Relaxed crystal structures

LiHf2ZrSe6 (P-31m), relaxed in r2SCAN:
{"group": "P-31m", "cell": {"a": 6.487, "c": 6.595}, "sites": [["Zr", "1a", 0, 0, 0], ["Hf", "2c", "1/3", "2/3", 0], ["Li", "1b", 0, 0, 0.5], ["Se", "6k", 0.338, 0, 0.2422]]}

LiHf2ZrS6 (P-31m), relaxed in r2SCAN:
{"group": "P-31m", "cell": {"a": 6.243, "c": 6.361}, "sites": [["Zr", "1a", 0, 0, 0], ["Hf", "2c", "1/3", "2/3", 0], ["Li", "1b", 0, 0, 0.5], ["S", "6k", 0.3364, 0, 0.2349]]}

Hf2Zr2Pb2C3 (P-3m1), relaxed in r2SCAN:
{"group": "P-3m1", "cell": {"a": 3.343, "c": 16.169}, "sites": [["C", "1a", 0, 0, 0], ["Hf", "2d", "1/3", "2/3", 0.0792], ["C", "2d", "2/3", "1/3", 0.1671], ["Zr", "2c", 0, 0, 0.2396], ["Pb", "2d", "1/3", "2/3", 0.4029]]}

Y2Hf2Pb2C3 (P-3m1), no spin, relaxed in r2SCAN:
{"group": "P-3m1", "cell": {"a": 3.448, "c": 16.19}, "sites": [["C", "1a", 0, 0, 0], ["Hf", "2d", "1/3", "2/3", 0.0793], ["C", "2d", "2/3", "1/3", 0.1639], ["Y", "2c", 0, 0, 0.2437], ["Pb", "2d", "1/3", "2/3", 0.418]]}

Hf2Zr2Tl2C3 (P-3m1), relaxed in r2SCAN:
{"group": "P-3m1", "cell": {"a": 3.352, "c": 15.498}, "sites": [["C", "1a", 0, 0, 0], ["Hf", "2d", "1/3", "2/3", 0.0821], ["C", "2d", "2/3", "1/3", 0.1749], ["Zr", "2c", 0, 0, 0.2479], ["Tl", "2d", "1/3", "2/3", 0.4135]]}

Hf2Zr2Tl2C3 (P-3m1), no spin, relaxed in r2SCAN:
{"group": "P-3m1", "cell": {"a": 3.339, "c": 15.604}, "sites": [["C", "1a", 0, 0, 0], ["Hf", "2d", "1/3", "2/3", 0.082], ["C", "2d", "2/3", "1/3", 0.1736], ["Zr", "2c", 0, 0, 0.2479], ["Tl", "2d", "2/3", "1/3", 0.4145]]}

Hf2Zr2Tl2C3 (R-3m), no spin, relaxed in r2SCAN:
{"group": "R-3m", "cell": {"a": 3.348, "c": 46.861}, "sites": [["C", "3a", 0, 0, 0], ["Hf", "6c", 0, 0, 0.3606], ["C", "6c", 0, 0, 0.2755], ["Zr", "6c", 0, 0, 0.0822], ["Tl", "6c", 0, 0, 0.4693]]}

Hf2Zr2C3Bi2 (P-3m1), relaxed in r2SCAN:
{"group": "P-3m1", "cell": {"a": 3.357, "c": 16.944}, "sites": [["C", "1a", 0, 0, 0], ["Hf", "2d", "1/3", "2/3", 0.0756], ["C", "2d", "2/3", "1/3", 0.1589], ["Zr", "2c", 0, 0, 0.2285], ["Bi", "2d", "1/3", "2/3", 0.3781]]}

Hf2Zr2C3Bi2 (P-3m1), relaxed in PBEsol:
{"group": "P-3m1", "cell": {"a": 3.328, "c": 16.546}, "sites": [["C", "1a", 0, 0, 0], ["Hf", "2d", "1/3", "2/3", 0.077], ["C", "2d", "2/3", "1/3", 0.1614], ["Zr", "2c", 0, 0, 0.2324], ["Bi", "2d", "1/3", "2/3", 0.3853]]}

Hf2Zr2HgC3Bi2 (P-3m1), relaxed in r2SCAN:
{"group": "P-3m1", "cell": {"a": 3.358, "c": 19.738}, "sites": [["C", "1a", 0, 0, 0], ["Hf", "2d", "1/3", "2/3", 0.065], ["C", "2d", "2/3", "1/3", 0.1365], ["Zr", "2c", 0, 0, 0.1963], ["Bi", "2d", "1/3", "2/3", 0.3249], ["Hg", "1b", 0, 0, 0.5]]}

Hf2Zr2Hg2C3 (P-3m1), relaxed in PBEsol:
{"group": "P-3m1", "cell": {"a": 3.304, "c": 14.799}, "sites": [["C", "1a", 0, 0, 0], ["Hf", "2d", "1/3", "2/3", 0.0861], ["C", "2d", "2/3", "1/3", 0.1815], ["Zr", "2c", 0, 0, 0.2601], ["Hg", "2d", "1/3", "2/3", 0.4199]]}

Hf2Zr2Hg2C3 (P-3m1), relaxed in r2SCAN:
{"group": "P-3m1", "cell": {"a": 3.333, "c": 14.916}, "sites": [["C", "1a", 0, 0, 0], ["Hf", "2d", "1/3", "2/3", 0.086], ["C", "2d", "2/3", "1/3", 0.1817], ["Zr", "2c", 0, 0, 0.26], ["Hg", "2d", "1/3", "2/3", 0.4198]]}

Hf3Zr2Hg4C4 (R-3m), relaxed in r2SCAN:
{"group": "R-3m", "cell": {"a": 3.332, "c": 67.81}, "sites": [["Hf", "3a", 0, 0, 0], ["C", "6c", 0, 0, 0.3136], ["Hf", "6c", 0, 0, 0.3716], ["C", "6c", 0, 0, 0.0596], ["Zr", "6c", 0, 0, 0.2567], ["Hg", "6c", 0, 0, 0.4451], ["Hg", "6c", 0, 0, 0.1484]]}

Hg2Hf2Zr2N3 (P-3m1), relaxed in r2SCAN:
{"group": "P-3m1", "cell": {"a": 3.24, "c": 14.989}, "sites": [["N", "1a", 0, 0, 0], ["Hf", "2d", "1/3", "2/3", 0.09], ["N", "2d", "2/3", "1/3", 0.1697], ["Zr", "2c", 0, 0, 0.258], ["Hg", "2d", "1/3", "2/3", 0.4187]]}

Hf2Zr2Hg2CN2 (P-3m1), relaxed in r2SCAN:
{"group": "P-3m1", "cell": {"a": 3.261, "c": 15.015}, "sites": [["C", "1a", 0, 0, 0], ["Hf", "2d", "1/3", "2/3", 0.0882], ["N", "2d", "2/3", "1/3", 0.1739], ["Zr", "2c", 0, 0, 0.2596], ["Hg", "2d", "1/3", "2/3", 0.4194]]}

Hf3Zr2Hg2C2N2 (R-3m), relaxed in r2SCAN:
{"group": "R-3m", "cell": {"a": 3.269, "c": 52.961}, "sites": [["Hf", "3a", 0, 0, 0], ["C", "6c", 0, 0, 0.3588], ["Hf", "6c", 0, 0, 0.2831], ["N", "6c", 0, 0, 0.0748], ["Zr", "6c", 0, 0, 0.4322], ["Hg", "6c", 0, 0, 0.1894]]}

Hf3Zr2Hg2C2N2 (R-3m), relaxed in PBEsol:
{"group": "R-3m", "cell": {"a": 3.258, "c": 52.314}, "sites": [["Hf", "3a", 0, 0, 0], ["N", "6c", 0, 0, 0.3567], ["Hf", "6c", 0, 0, 0.2835], ["C", "6c", 0, 0, 0.0744], ["Zr", "6c", 0, 0, 0.4313], ["Hg", "6c", 0, 0, 0.1896]]}

Hf8Zr8Hg8C12O (P3m1), no spin, relaxed in r2SCAN:
{"group": "P3m1", "cell": {"a": 6.666, "c": 15.197}, "sites": [["C", "1a", 0, 0, 0], ["C", "3d", 0.5004, 0.4996, 0.0002], ["Hf", "1c", "2/3", "1/3", 0.0878], ["Hf", "3d", 0.1675, 0.8325, 0.085], ["C", "1b", "1/3", "2/3", 0.1668], ["C", "3d", 0.8332, 0.1668, 0.1812], ["Zr", "1a", 0, 0, 0.2558], ["Zr", "3d", 0.493, 0.507, 0.2586], ["O", "1b", "1/3", "2/3", 0.3314], ["Hg", "1c", "2/3", "1/3", 0.417], ["Hg", "3d", 0.1514, 0.8486, 0.4317], ["Hg", "1b", "1/3", "2/3", 0.5856], ["Hg", "3d", 0.8305, 0.1695, 0.5903], ["Zr", "1a", 0, 0, 0.746], ["Zr", "3d", 0.4999, 0.5001, 0.7456], ["C", "1c", "2/3", "1/3", 0.822], ["C", "3d", 0.1667, 0.8333, 0.8219], ["Hf", "1b", "1/3", "2/3", 0.9155], ["Hf", "3d", 0.8328, 0.1672, 0.9166]]}

Hf2Zr2Hg2C3 (R-3m), relaxed in r2SCAN:
{"group": "R-3m", "cell": {"a": 3.333, "c": 44.851}, "sites": [["C", "3a", 0, 0, 0], ["Hf", "6c", 0, 0, 0.3048], ["C", "6c", 0, 0, 0.3938], ["Zr", "6c", 0, 0, 0.0864], ["Hg", "6c", 0, 0, 0.1936]]}

Hf2Zr2Hg2C3 (P-3m1), relaxed in r2SCAN:
{"group": "P-3m1", "cell": {"a": 3.332, "c": 29.955}, "sites": [["Hg", "1a", 0, 0, 0], ["Zr", "2d", "1/3", "2/3", 0.0817], ["C", "2d", "2/3", "1/3", 0.1208], ["Hf", "2c", 0, 0, 0.1684], ["C", "2d", "1/3", "2/3", 0.2113], ["Hf", "2d", "2/3", "1/3", 0.254], ["C", "2c", 0, 0, 0.3019], ["Zr", "2d", "1/3", "2/3", 0.3405], ["Hg", "2d", "2/3", "1/3", 0.4206], ["Hg", "1b", 0, 0, 0.5]]}

Hf2Zr2Hg2C3 (P-3m1), relaxed in r2SCAN:
{"group": "P-3m1", "cell": {"a": 3.317, "c": 15.104}, "sites": [["C", "1a", 0, 0, 0], ["Hf", "2d", "1/3", "2/3", 0.0853], ["C", "2d", "2/3", "1/3", 0.1793], ["Zr", "2c", 0, 0, 0.2578], ["Hg", "2d", "2/3", "1/3", 0.4189]]}
